Relaxed point defects in MgGa2SiN4 (I-42m)

Each is one defect in a periodic cell, named by the atoms that it adds and removes. Nearby atoms may have rearranged, and its site needn't be the most stable one. Unless it was free, the lattice is the bulk crystal's, which may come from another functional.

One Si vacancy (Ga20Mg10N40Si9, charge +3, atomic moments summing to 0.5 μB), loosely relaxed in r2SCAN:
79
Lattice="-4.538 0 8.5054 -9.076 4.538 0 -6.807 -6.807 -4.2527" pbc="T T T"
N -8.051 -5.528 -3.233
N -10.08 -3.543 -3.222
Ga -6.826 -4.421 -2.237
Ga -13.523 -2.282 -2.213
Ga -11.353 -4.538 -2.125
Ga -9.085 -2.268 -2.121
Ga -11.313 0.031 -2.12
N -10.347 -5.779 -1
N -12.379 -3.261 -1.015
N -7.792 -3.298 -1.015
N -10.342 -1.256 -1.018
N -5.78 -1.271 -1.022
N -12.306 1.307 -1.018
N -7.816 1.272 -1.021
Mg -9.061 -4.555 -0.001
Si -11.344 -2.264 -0.009
Si -6.786 -2.271 -0.006
Mg -9.071 0.006 0.022
Mg -4.528 -0.016 0.04
Mg -13.542 0.06 -0.035
Si -11.304 2.308 0.021
Si -6.819 2.254 0.014
N -16.156 -2.548 0.315
N -15.093 -3.18 0.922
N -16.771 -1.472 0.911
N -10.342 -3.277 1
N -5.776 -3.312 0.987
N -12.382 -1.261 0.991
N -7.792 -1.277 1.011
N -5.807 1.271 1.031
N -7.825 3.305 1.044
N -3.205 -1.236 1.096
N -10.315 1.316 1.084
Ga -11.357 -4.536 2.08
Ga -9.069 -2.273 2.089
Ga -4.52 -2.275 2.132
Ga -13.632 -2.209 2.124
Ga -15.802 -0.022 2.118
Ga -11.34 0.002 2.122
Ga -6.799 -0.017 2.121
Ga -18.228 -2.346 2.167
Ga -2.272 0.091 2.169
Ga -9.004 2.254 2.169
N -8.048 -3.585 3.139
N -10.066 -5.54 3.183
N -17.153 -3.529 3.241
N -12.655 -3.533 3.164
N -14.62 -1.018 3.245
N -10.069 -1.013 3.197
N -5.532 -1.013 3.21
N -12.614 0.979 3.217
N -8.055 0.992 3.241
N -9.906 3.707 3.45
Mg -11.347 -6.791 4.232
Si -13.633 -4.525 4.231
Si -9.053 -4.536 4.201
Mg -11.356 -2.25 4.203
Mg -6.804 -2.283 4.216
Si -9.072 -0.021 4.236
Si -4.554 0 4.24
Mg -6.836 2.272 4.245
Mg -15.865 -2.276 4.265
Si -13.606 -0.005 4.265
Mg -11.392 2.213 4.262
N -10.045 -3.51 5.225
N -8.064 -1.017 5.25
N -12.606 3.524 5.247
N -17.128 -0.97 5.263
N -12.607 -1.02 5.282
N -14.613 1.009 5.262
N -10.091 0.994 5.253
N -5.558 1.006 5.258
Ga -9.047 -2.246 6.373
Ga -11.356 -0.02 6.394
Ga -6.803 -0.017 6.351
Ga -9.16 2.172 6.442
Ga -13.627 2.259 6.377
N -5.784 -1.244 7.476
N -7.819 1.258 7.461

One Si vacancy (Ga20Mg10N40Si9, charge +4), loosely relaxed in HSE06:
79
Lattice="-4.538 0 8.5054 -9.076 4.538 0 -6.807 -6.807 -4.2527" pbc="T T T"
N -8.073 -5.526 -3.239
N -10.091 -3.543 -3.225
Ga -7.007 -4.243 -2.373
Ga -13.34 -2.467 -2.35
Ga -11.328 -4.578 -2.125
Ga -9.125 -2.235 -2.128
Ga -11.316 0.035 -2.111
N -10.341 -5.793 -0.994
N -12.358 -3.289 -1.001
N -7.825 -3.279 -1.01
N -10.356 -1.252 -1.014
N -5.791 -1.281 -1.031
N -12.293 1.323 -1.022
N -7.817 1.258 -1.038
Mg -9.068 -4.564 0.014
Si -11.332 -2.269 0.003
Si -6.794 -2.261 -0.003
Mg -9.069 0.004 0.026
Mg -4.532 -0.026 0.025
Si -6.82 2.225 -0.011
Si -11.29 2.323 0.026
Mg -13.427 0.176 0.121
N -16.152 -2.54 0.315
N -15.099 -3.158 0.913
N -16.757 -1.48 0.907
N -10.34 -3.279 1.018
N -5.798 -3.303 0.998
N -12.37 -1.274 1.005
N -7.793 -1.278 1.022
N -5.808 1.267 1.029
N -7.819 3.286 1.035
N -3.204 -1.235 1.098
N -10.307 1.327 1.09
Ga -11.362 -4.542 2.085
Ga -9.059 -2.278 2.097
Ga -13.629 -2.209 2.126
Ga -15.813 -0.011 2.132
Ga -11.309 0.011 2.137
Ga -6.799 -0.018 2.126
Ga -18.241 -2.352 2.171
Ga -4.524 -2.25 2.152
Ga -2.279 0.085 2.173
Ga -8.99 2.243 2.175
N -10.073 -5.548 3.189
N -8.063 -3.598 3.166
N -17.16 -3.536 3.237
N -12.662 -3.537 3.17
N -14.611 -1.004 3.225
N -10.051 -1.007 3.193
N -5.536 -1.007 3.218
N -12.614 0.98 3.203
N -8.05 0.992 3.246
N -9.879 3.732 3.452
Mg -11.35 -6.791 4.236
Si -9.073 -4.558 4.212
Si -13.662 -4.527 4.209
Mg -15.837 -2.271 4.208
Mg -6.81 -2.282 4.227
Mg -11.349 -2.219 4.156
Si -9.066 -0.02 4.243
Si -13.605 0 4.26
Si -4.558 -0.002 4.252
Mg -11.396 2.212 4.266
Mg -6.839 2.262 4.263
N -10.062 -3.54 5.262
N -17.153 -0.988 5.298
N -12.613 -1.026 5.271
N -8.07 -1.018 5.262
N -14.617 0.999 5.265
N -10.095 0.991 5.251
N -5.556 1.003 5.269
N -12.608 3.521 5.251
Ga -9.05 -2.244 6.381
Ga -11.358 -0.032 6.381
Ga -6.802 -0.021 6.353
Ga -9.169 2.167 6.432
Ga -13.631 2.256 6.373
N -7.83 1.259 7.447
N -5.777 -1.241 7.476

One Si vacancy (Ga20Mg10N40Si9, charge +3, atomic moments summing to 0.5 μB), loosely relaxed in HSE06:
79
Lattice="-4.538 0 8.5054 -9.076 4.538 0 -6.807 -6.807 -4.2527" pbc="T T T"
N -8.058 -5.523 -3.228
N -10.083 -3.542 -3.22
Ga -6.838 -4.41 -2.247
Ga -13.512 -2.292 -2.223
Ga -11.354 -4.538 -2.123
Ga -9.089 -2.263 -2.121
Ga -11.318 0.026 -2.122
N -10.349 -5.782 -1.003
N -12.38 -3.257 -1.019
N -7.791 -3.298 -1.022
N -10.345 -1.258 -1.022
N -5.782 -1.279 -1.029
N -12.304 1.307 -1.019
N -7.811 1.27 -1.027
Mg -9.058 -4.559 -0.002
Si -11.343 -2.265 -0.009
Si -6.785 -2.274 -0.007
Mg -9.069 0.003 0.019
Mg -4.529 -0.021 0.031
Mg -13.534 0.066 -0.019
Si -11.304 2.308 0.022
Si -6.818 2.252 0.009
N -16.162 -2.552 0.32
N -15.107 -3.162 0.915
N -16.759 -1.486 0.907
N -10.342 -3.277 1.004
N -5.78 -3.31 0.993
N -12.375 -1.264 0.998
N -7.788 -1.281 1.013
N -5.808 1.272 1.031
N -7.817 3.301 1.045
N -3.204 -1.237 1.097
N -10.312 1.322 1.086
Ga -11.36 -4.535 2.082
Ga -9.065 -2.274 2.09
Ga -4.519 -2.271 2.135
Ga -13.624 -2.205 2.128
Ga -15.801 -0.016 2.126
Ga -11.331 0.006 2.123
Ga -6.797 -0.018 2.12
Ga -18.236 -2.346 2.173
Ga -2.282 0.095 2.163
Ga -8.992 2.248 2.162
N -8.052 -3.589 3.143
N -10.07 -5.54 3.184
N -17.158 -3.534 3.235
N -12.659 -3.534 3.166
N -14.612 -1.012 3.236
N -10.062 -1.008 3.193
N -5.53 -1.011 3.209
N -12.612 0.979 3.214
N -8.055 0.992 3.24
N -9.895 3.72 3.465
Mg -11.35 -6.79 4.242
Si -13.638 -4.523 4.231
Si -9.056 -4.543 4.203
Mg -15.86 -2.275 4.247
Mg -6.806 -2.282 4.221
Mg -11.348 -2.246 4.193
Si -9.071 -0.02 4.238
Si -4.557 0.002 4.243
Mg -6.84 2.278 4.244
Si -13.603 -0.004 4.266
Mg -11.396 2.211 4.273
N -10.05 -3.519 5.228
N -17.131 -0.979 5.261
N -12.608 -1.022 5.28
N -8.066 -1.013 5.257
N -14.612 1.004 5.266
N -10.09 0.992 5.258
N -5.559 1.009 5.26
N -12.611 3.528 5.252
Ga -9.048 -2.253 6.37
Ga -11.354 -0.027 6.391
Ga -6.803 -0.014 6.354
Ga -9.161 2.171 6.441
Ga -13.63 2.259 6.378
N -5.785 -1.244 7.477
N -7.819 1.265 7.459

One Si vacancy (Ga20Mg10N40Si9, charge +2), loosely relaxed in HSE06:
79
Lattice="-4.538 0 8.5054 -9.076 4.538 0 -6.807 -6.807 -4.2527" pbc="T T T"
N -8.072 -5.533 -3.245
N -10.085 -3.546 -3.226
Ga -7 -4.284 -2.349
Ga -13.372 -2.461 -2.323
Ga -11.316 -4.592 -2.121
Ga -9.12 -2.239 -2.129
Ga -11.32 0.03 -2.106
N -10.331 -5.809 -0.995
N -12.34 -3.291 -1.008
N -7.822 -3.272 -1.013
N -10.347 -1.251 -1.009
N -5.794 -1.277 -1.024
N -12.317 1.3 -1.008
N -7.829 1.25 -1.021
Mg -9.039 -4.589 0.027
Mg -13.665 -4.516 0.022
Si -11.329 -2.27 0.007
Si -6.79 -2.262 0.005
Mg -4.526 -0.002 0.019
Si -6.821 2.228 -0.003
Si -11.312 2.311 0.038
N -15.914 -2.305 0.104
Mg -9.076 0.017 0.052
Mg -13.502 0.1 0.079
N -15.054 -3.19 0.949
N -16.79 -1.44 0.947
N -10.334 -3.286 1.015
N -5.795 -3.298 1.004
N -12.36 -1.271 1.007
N -7.796 -1.28 1.029
N -5.813 1.261 1.042
N -7.819 3.278 1.045
N -3.217 -1.23 1.095
N -10.318 1.329 1.098
Ga -11.355 -4.552 2.093
Ga -18.143 -2.334 2.092
Ga -13.673 -2.254 2.069
Ga -9.062 -2.287 2.108
Ga -4.523 -2.255 2.146
Ga -15.856 -0.064 2.074
Ga -11.328 0.017 2.139
Ga -6.813 -0.005 2.142
Ga -2.204 0.03 2.223
Ga -9.048 2.325 2.237
N -10.064 -5.561 3.183
N -8.063 -3.597 3.178
N -12.653 -3.539 3.174
N -14.606 -1.002 3.212
N -10.06 -1.015 3.197
N -5.545 -1.01 3.221
N -12.605 0.999 3.226
N -8.071 0.999 3.249
N -17.172 -3.551 3.258
N -9.953 3.661 3.447
Si -9.078 -4.566 4.208
Si -13.657 -4.537 4.203
Mg -15.846 -2.279 4.196
Mg -6.808 -2.296 4.223
Mg -11.366 -2.228 4.162
Si -13.61 -0.001 4.249
Si -9.078 -0.016 4.25
Si -4.555 -0.01 4.257
Mg -11.342 2.272 4.281
N -10.067 -3.546 5.27
N -17.156 -0.993 5.305
N -12.619 -1.022 5.275
N -8.072 -1.028 5.261
N -14.621 0.991 5.273
N -10.102 0.967 5.272
N -5.563 1.006 5.264
N -12.639 3.516 5.278
Ga -9.055 -2.248 6.387
Ga -11.357 -0.019 6.383
Ga -6.814 -0.011 6.358
Ga -13.63 2.26 6.379
Ga -9.144 2.265 6.35
N -7.839 1.271 7.436
N -5.8 -1.252 7.481
Mg -4.53 0.001 8.476

One Si vacancy (Ga20Mg10N40Si9, charge +1, atomic moments summing to 0.8 μB), loosely relaxed in HSE06:
79
Lattice="-4.538 0 8.5054 -9.076 4.538 0 -6.807 -6.807 -4.2527" pbc="T T T"
N -8.037 -5.526 -3.217
N -10.075 -3.545 -3.212
Ga -6.656 -4.597 -2.138
Ga -11.375 -4.508 -2.112
Ga -9.05 -2.294 -2.112
Ga -13.689 -2.119 -2.129
Ga -11.327 0.011 -2.138
N -10.351 -5.782 -1.013
N -7.745 -3.325 -1.039
N -12.407 -3.213 -1.042
N -10.332 -1.263 -1.028
N -5.772 -1.278 -1.021
N -12.308 1.299 -1.021
N -7.811 1.277 -1.016
Mg -13.585 0.011 -0.081
Mg -9.032 -4.568 -0.013
Mg -13.658 -4.498 -0.023
Si -11.355 -2.26 -0.022
Si -6.779 -2.29 -0.012
Mg -9.073 0.01 0.02
Mg -4.524 -0.005 0.04
Si -11.314 2.302 0.024
Si -6.825 2.277 0.032
N -16.098 -2.492 0.257
N -10.342 -3.276 0.985
N -5.765 -3.311 0.994
N -15.086 -3.212 0.964
N -16.804 -1.468 0.954
N -12.377 -1.258 0.998
N -7.787 -1.28 1.004
N -5.814 1.275 1.042
N -3.213 -1.24 1.097
N -10.317 1.317 1.083
N -7.823 3.313 1.056
Ga -11.354 -4.534 2.079
Ga -18.191 -2.321 2.143
Ga -9.071 -2.273 2.08
Ga -4.518 -2.282 2.129
Ga -13.651 -2.24 2.097
Ga -15.822 -0.049 2.085
Ga -11.345 0.003 2.117
Ga -6.806 -0.01 2.122
Ga -2.234 0.073 2.182
Ga -9.028 2.305 2.186
N -8.049 -3.579 3.119
N -10.065 -5.529 3.179
N -17.166 -3.544 3.242
N -12.654 -3.541 3.167
N -14.612 -1.019 3.227
N -10.069 -1.007 3.193
N -5.53 -1.008 3.207
N -12.608 0.981 3.227
N -8.071 0.997 3.232
N -9.97 3.651 3.453
Mg -11.342 -6.789 4.233
Si -9.044 -4.526 4.199
Mg -11.355 -2.273 4.217
Mg -6.806 -2.291 4.206
Si -9.078 -0.014 4.241
Si -4.553 0.007 4.243
Si -13.614 -4.535 4.255
Mg -15.88 -2.282 4.269
Si -13.608 -0.012 4.261
Mg -11.372 2.239 4.275
N -10.043 -3.502 5.204
N -17.116 -0.974 5.232
N -8.06 -1.013 5.248
N -5.569 1.016 5.25
N -12.607 -1.018 5.284
N -14.612 1.004 5.265
N -10.094 0.98 5.275
N -12.627 3.529 5.266
Ga -9.052 -2.264 6.354
Ga -11.35 -0.023 6.4
Ga -6.812 -0.002 6.356
Ga -9.134 2.214 6.416
Ga -13.627 2.261 6.378
N -5.797 -1.25 7.471
N -7.813 1.265 7.475

One Si vacancy (Ga20Mg10N40Si9), loosely relaxed in HSE06:
79
Lattice="-4.538 0 8.5054 -9.076 4.538 0 -6.807 -6.807 -4.2527" pbc="T T T"
N -8.04 -5.531 -3.22
N -10.078 -3.547 -3.214
Ga -6.639 -4.614 -2.153
Ga -11.374 -4.513 -2.108
Ga -9.049 -2.303 -2.113
Ga -13.703 -2.106 -2.145
Ga -11.332 0.005 -2.14
N -12.411 -3.207 -1.05
N -10.35 -5.789 -1.013
N -7.739 -3.331 -1.045
N -10.332 -1.266 -1.028
N -5.772 -1.28 -1.017
N -12.317 1.288 -1.019
N -7.818 1.268 -1.009
Mg -13.613 -0.016 -0.088
Mg -9.014 -4.587 -0.003
Mg -13.675 -4.48 -0.014
Si -11.361 -2.261 -0.023
Si -6.778 -2.296 -0.012
Mg -9.079 0.01 0.029
Mg -4.522 0.001 0.042
Si -11.324 2.297 0.028
Si -6.832 2.273 0.04
N -15.938 -2.339 0.159
N -10.344 -3.28 0.98
N -5.766 -3.314 0.997
N -15.066 -3.227 0.999
N -16.813 -1.453 0.987
N -12.379 -1.26 1
N -7.788 -1.283 1.003
N -5.819 1.268 1.049
N -3.22 -1.241 1.095
N -10.322 1.315 1.081
N -7.829 3.306 1.058
Ga -11.353 -4.539 2.085
Ga -18.155 -2.32 2.119
Ga -13.67 -2.267 2.082
Ga -9.075 -2.276 2.08
Ga -4.518 -2.284 2.129
Ga -15.843 -0.071 2.069
Ga -11.352 0.007 2.116
Ga -6.815 -0.008 2.131
Ga -2.198 0.046 2.208
Ga -9.059 2.343 2.214
N -8.047 -3.569 3.12
N -10.063 -5.534 3.178
N -12.648 -3.543 3.176
N -14.604 -1.015 3.225
N -10.073 -1.006 3.19
N -5.534 -1.01 3.21
N -12.603 0.99 3.238
N -8.08 1 3.232
N -17.178 -3.559 3.258
N -9.987 3.634 3.459
Mg -11.339 -6.794 4.231
Si -9.042 -4.523 4.188
Mg -15.88 -2.288 4.25
Mg -11.36 -2.272 4.214
Mg -6.806 -2.294 4.208
Si -9.084 -0.011 4.244
Si -4.552 0.004 4.247
Si -13.613 -4.542 4.255
Si -13.608 -0.013 4.259
Mg -11.349 2.266 4.288
N -10.037 -3.491 5.188
N -17.107 -0.971 5.214
N -8.061 -1.014 5.248
N -5.574 1.019 5.248
N -12.609 -1.021 5.287
N -14.614 1 5.268
N -10.101 0.965 5.286
N -12.645 3.525 5.281
Ga -9.054 -2.267 6.354
Ga -11.352 -0.024 6.403
Ga -6.819 0.005 6.36
Ga -9.132 2.246 6.391
Ga -13.631 2.26 6.383
N -5.808 -1.253 7.473
N -7.819 1.267 7.478

One Si vacancy (Ga20Mg10N40Si9, charge -1, atomic moments summing to 2.1 μB), relaxed in HSE06:
79
Lattice="-4.538 0 8.5054 -9.076 4.538 0 -6.807 -6.807 -4.2527" pbc="T T T"
Mg -15.892 -2.273 -4.207
N -8.097 -5.524 -3.234
N -10.092 -3.528 -3.239
Ga -13.605 -2.288 -2.159
Ga -11.346 -4.541 -2.135
Ga -6.822 -4.534 -2.149
Ga -9.083 -2.272 -2.137
Ga -11.355 -0.01 -2.134
N -14.747 -1.141 -1.2
N -10.352 -5.812 -1.039
N -12.338 -3.273 -1.042
N -7.814 -3.265 -1.038
N -10.349 -1.278 -1.036
N -5.807 -1.283 -1.026
N -7.808 1.247 -1.03
N -12.343 1.263 -1.032
Mg -9.066 -4.556 -0.024
Si -11.35 -2.272 0
Si -6.808 -2.283 0.002
Mg -13.621 -0.012 0.019
Mg -9.076 -0.022 -0.012
Mg -4.543 -0.014 -0.008
Si -6.806 2.242 0.001
Si -11.345 2.263 -0.003
N -10.344 -3.276 1.02
N -5.798 -3.268 1.037
N -12.337 -1.263 1.035
N -7.811 -1.277 1.024
N -3.293 -1.279 1.002
N -10.338 1.24 0.994
N -5.803 1.242 1.029
N -7.798 3.241 1.013
N -14.756 -3.394 1.178
N -17.018 -1.141 1.205
Ga -11.346 -4.541 2.129
Ga -13.609 -2.252 2.136
Ga -9.078 -2.28 2.126
Ga -4.525 -2.271 2.131
Ga -15.867 0.008 2.148
Ga -11.335 0.009 2.124
Ga -6.803 -0.021 2.129
Ga -2.274 0.008 2.105
Ga -9.062 2.256 2.11
Ga -18.166 -2.284 2.159
N -10.205 3.403 3.063
N -17.165 -3.569 3.233
N -12.595 -3.533 3.242
N -8.074 -3.512 3.248
N -14.591 -0.98 3.238
N -10.07 -0.996 3.223
N -5.53 -1.008 3.234
N -12.598 1.005 3.237
N -8.067 0.984 3.216
N -10.106 -5.539 3.261
Si -13.621 -4.529 4.244
Mg -15.879 -2.273 4.198
Mg -11.34 -2.259 4.245
Mg -6.815 2.279 4.224
Si -9.077 -4.532 4.254
Mg -6.801 -2.265 4.266
Si -13.604 0.012 4.264
Si -9.07 0.001 4.256
Si -4.531 0.001 4.26
Mg -11.329 2.282 4.286
N -17.123 -1.008 5.24
N -10.077 -3.509 5.26
N -12.608 -1.003 5.281
N -8.068 -0.998 5.287
N -14.613 1.004 5.292
N -10.08 0.986 5.289
N -5.541 1.004 5.274
N -12.62 3.53 5.296
Ga -9.073 -2.278 6.376
Ga -11.341 -0.016 6.38
Ga -6.804 0.012 6.385
Ga -13.616 2.267 6.391
Ga -9.087 2.262 6.385
N -5.803 -1.265 7.485
N -7.812 1.25 7.499

One Si vacancy (Ga20Mg10N40Si9, charge -2, atomic moments summing to 1.4 μB), relaxed in HSE06:
79
Lattice="-4.538 0 8.5054 -9.076 4.538 0 -6.807 -6.807 -4.2527" pbc="T T T"
N -8.104 -5.534 -3.226
N -10.092 -3.535 -3.239
Ga -6.837 -4.528 -2.179
Ga -13.589 -2.311 -2.179
Ga -11.349 -4.553 -2.135
Ga -9.085 -2.278 -2.143
Ga -11.348 -0.024 -2.142
N -14.69 -1.088 -1.267
N -12.347 1.243 -1.051
N -10.361 -5.821 -1.045
N -12.337 -3.279 -1.041
N -7.814 -3.276 -1.039
N -10.344 -1.288 -1.036
N -5.815 -1.286 -1.033
N -7.811 1.241 -1.029
Mg -9.076 -4.572 -0.042
Mg -13.673 -4.479 0.014
Si -11.349 -2.28 0.002
Si -6.807 -2.287 -0.001
Mg -13.606 -0.022 0.041
Mg -9.076 -0.021 -0.01
Mg -4.548 -0.009 -0.019
Si -11.356 2.246 -0.012
Si -6.809 2.237 0
Mg -9.099 4.519 0.068
N -10.342 -3.288 1.024
N -5.803 -3.277 1.036
N -12.324 -1.274 1.045
N -7.809 -1.283 1.024
N -3.323 -1.295 0.961
N -10.345 1.222 0.971
N -5.808 1.236 1.026
N -7.798 3.233 1.013
N -14.794 -3.314 1.152
N -17.062 -1.097 1.274
Ga -11.359 -4.545 2.143
Ga -13.622 -2.303 2.126
Ga -9.079 -2.279 2.126
Ga -4.517 -2.269 2.126
Ga -2.261 -0.052 2.118
Ga -11.333 0.015 2.123
Ga -6.814 -0.006 2.138
Ga -9.122 2.301 2.149
Ga -18.181 -2.311 2.181
Ga -15.844 0.012 2.178
N -10.179 3.464 3.092
N -17.165 -3.581 3.235
N -14.576 -0.981 3.249
N -10.068 -0.995 3.223
N -5.538 -1.014 3.231
N -12.594 1.012 3.242
N -8.072 0.993 3.216
N -10.112 -5.548 3.271
N -12.569 -3.537 3.282
N -8.072 -3.507 3.253
Si -13.616 -4.542 4.247
Mg -15.866 -2.289 4.17
Mg -11.335 -2.251 4.249
Mg -11.285 2.324 4.25
Si -9.076 -4.538 4.25
Mg -6.8 -2.26 4.278
Si -13.592 0.012 4.263
Si -9.069 0.012 4.255
Si -4.539 0 4.256
N -17.111 -1.017 5.221
N -10.067 -3.508 5.256
N -12.603 -1.001 5.289
N -8.07 -0.996 5.289
N -14.606 1.002 5.291
N -10.071 0.993 5.292
N -5.544 1.004 5.273
N -12.627 3.531 5.296
Ga -9.033 2.312 6.346
Ga -9.072 -2.278 6.378
Ga -11.332 0.001 6.372
Ga -6.807 0.019 6.393
Ga -13.613 2.266 6.392
N -5.808 -1.275 7.483
N -7.809 1.24 7.513

One Si vacancy (Ga20Mg10N40Si9, charge -3, atomic moments summing to 0.7 μB), loosely relaxed in HSE06:
79
Lattice="-4.538 0 8.5054 -9.076 4.538 0 -6.807 -6.807 -4.2527" pbc="T T T"
N -8.111 -5.537 -3.212
N -10.095 -3.526 -3.246
Ga -6.857 -4.528 -2.159
Ga -13.586 -2.324 -2.183
Ga -11.336 -4.555 -2.14
Ga -9.094 -2.272 -2.145
Ga -11.354 -0.016 -2.141
N -14.679 -1.084 -1.28
N -10.361 -5.821 -1.046
N -12.33 -3.286 -1.048
N -7.831 -3.261 -1.042
N -10.351 -1.282 -1.038
N -5.821 -1.275 -1.031
N -12.355 1.244 -1.043
N -7.809 1.238 -1.032
Mg -9.065 -4.58 0.007
Mg -13.636 -4.521 0.001
Si -11.359 -2.274 0.002
Si -6.814 -2.288 -0.004
Mg -9.074 -0.027 -0.018
Mg -4.544 -0.012 -0.013
Si -11.354 2.244 -0.011
Si -6.796 2.244 -0.02
Mg -13.632 -0.017 0.058
Mg -9.092 4.52 0.077
N -10.361 -3.269 1.03
N -5.818 -3.264 1.044
N -12.336 -1.266 1.039
N -7.815 -1.285 1.023
N -3.323 -1.301 0.962
N -10.347 1.204 0.955
N -5.805 1.239 1.023
N -7.788 3.222 1.006
N -14.715 -3.395 1.146
N -17.028 -1.105 1.177
Ga -13.635 -2.309 2.12
Ga -9.079 -2.294 2.139
Ga -4.527 -2.273 2.124
Ga -18.118 -2.218 2.122
Ga -2.252 -0.059 2.136
Ga -15.937 -0.021 2.133
Ga -11.341 0.013 2.122
Ga -6.809 -0.015 2.129
Ga -9.111 2.278 2.13
Ga -11.349 -4.543 2.162
N -10.168 3.424 3.057
N -17.161 -3.571 3.221
N -14.589 -0.97 3.235
N -10.077 -0.997 3.226
N -5.539 -1.013 3.236
N -12.594 1.018 3.244
N -8.067 0.975 3.209
N -10.131 -5.539 3.313
N -12.572 -3.535 3.299
N -8.088 -3.474 3.311
Mg -15.878 -2.273 4.154
Si -13.606 0.014 4.249
Si -13.616 -4.546 4.255
Si -9.092 -4.524 4.273
Mg -11.343 -2.25 4.258
Mg -6.799 -2.258 4.288
Si -9.07 0.004 4.253
Si -4.529 -0.003 4.261
Mg -11.27 2.34 4.255
N -17.117 -1.013 5.235
N -10.088 -3.499 5.288
N -12.614 -0.993 5.286
N -8.07 -0.988 5.301
N -14.602 1.006 5.298
N -10.067 0.989 5.287
N -5.529 0.994 5.288
N -12.615 3.538 5.297
Ga -9.023 2.319 6.336
Ga -9.075 -2.275 6.387
Ga -11.334 0.005 6.364
Ga -6.802 0.023 6.403
Ga -13.598 2.28 6.389
N -5.801 -1.276 7.488
N -7.807 1.231 7.527

One Si vacancy (Ga20Mg10N40Si9, charge -4), relaxed in HSE06:
79
Lattice="-4.538 0 8.5054 -9.076 4.538 0 -6.807 -6.807 -4.2527" pbc="T T T"
Mg -15.892 -2.271 -4.146
N -8.105 -5.524 -3.2
N -10.099 -3.525 -3.249
Ga -11.368 -0.024 -2.154
Ga -6.762 -4.575 -2.115
Ga -11.346 -4.539 -2.137
Ga -9.083 -2.286 -2.145
Ga -13.638 -2.23 -2.137
N -14.715 -1.122 -1.195
N -10.365 -5.818 -1.051
N -12.329 -3.27 -1.054
N -12.336 1.263 -1.055
N -7.817 -3.257 -1.045
N -10.349 -1.285 -1.046
N -5.815 -1.281 -1.027
N -7.806 1.24 -1.028
Mg -9.045 -4.588 -0.009
Mg -13.644 -4.498 -0.014
Si -11.36 -2.273 -0.001
Si -6.811 -2.292 0
Mg -13.648 -0.04 -0.004
Mg -9.078 -0.028 -0.025
Mg -4.545 -0.015 -0.007
Si -11.351 2.252 -0.011
Si -6.805 2.251 0.001
N -10.342 1.205 0.945
N -10.353 -3.271 1.021
N -5.806 -3.263 1.041
N -12.332 -1.264 1.041
N -7.815 -1.275 1.02
N -3.326 -1.299 0.96
N -5.806 1.234 1.026
N -7.792 3.227 1.02
N -14.727 -3.424 1.172
N -17.051 -1.119 1.197
Ga -13.644 -2.311 2.102
Ga -9.079 -2.289 2.133
Ga -4.52 -2.28 2.12
Ga -18.135 -2.222 2.139
Ga -2.237 -0.053 2.142
Ga -15.928 -0.034 2.111
Ga -11.34 0.021 2.11
Ga -6.809 -0.016 2.133
Ga -9.117 2.293 2.14
Ga -11.345 -4.542 2.157
N -10.231 3.369 3.069
N -17.171 -3.584 3.224
N -14.582 -0.975 3.228
N -10.073 -0.981 3.22
N -5.529 -1.01 3.234
N -12.601 1.003 3.244
N -8.067 0.976 3.208
N -10.138 -5.534 3.315
N -12.57 -3.535 3.288
N -8.072 -3.467 3.278
Mg -15.88 -2.277 4.141
Mg -11.343 -2.25 4.245
Si -13.604 -4.543 4.263
Si -9.078 -4.512 4.255
Mg -6.795 -2.26 4.278
Si -13.612 0.007 4.252
Si -9.066 0.01 4.258
Si -4.523 0.002 4.263
Mg -11.3 2.311 4.274
N -10.073 -3.465 5.236
N -17.087 -1.004 5.182
N -12.612 -0.997 5.284
N -8.058 -0.982 5.297
N -14.603 1.009 5.297
N -10.075 0.978 5.298
N -5.533 1.002 5.276
N -12.626 3.531 5.305
Ga -9.075 -2.284 6.371
Ga -11.335 -0.008 6.375
Ga -6.8 0.035 6.404
Ga -13.606 2.279 6.398
Ga -9.028 2.301 6.356
N -5.797 -1.262 7.492
N -7.805 1.224 7.547
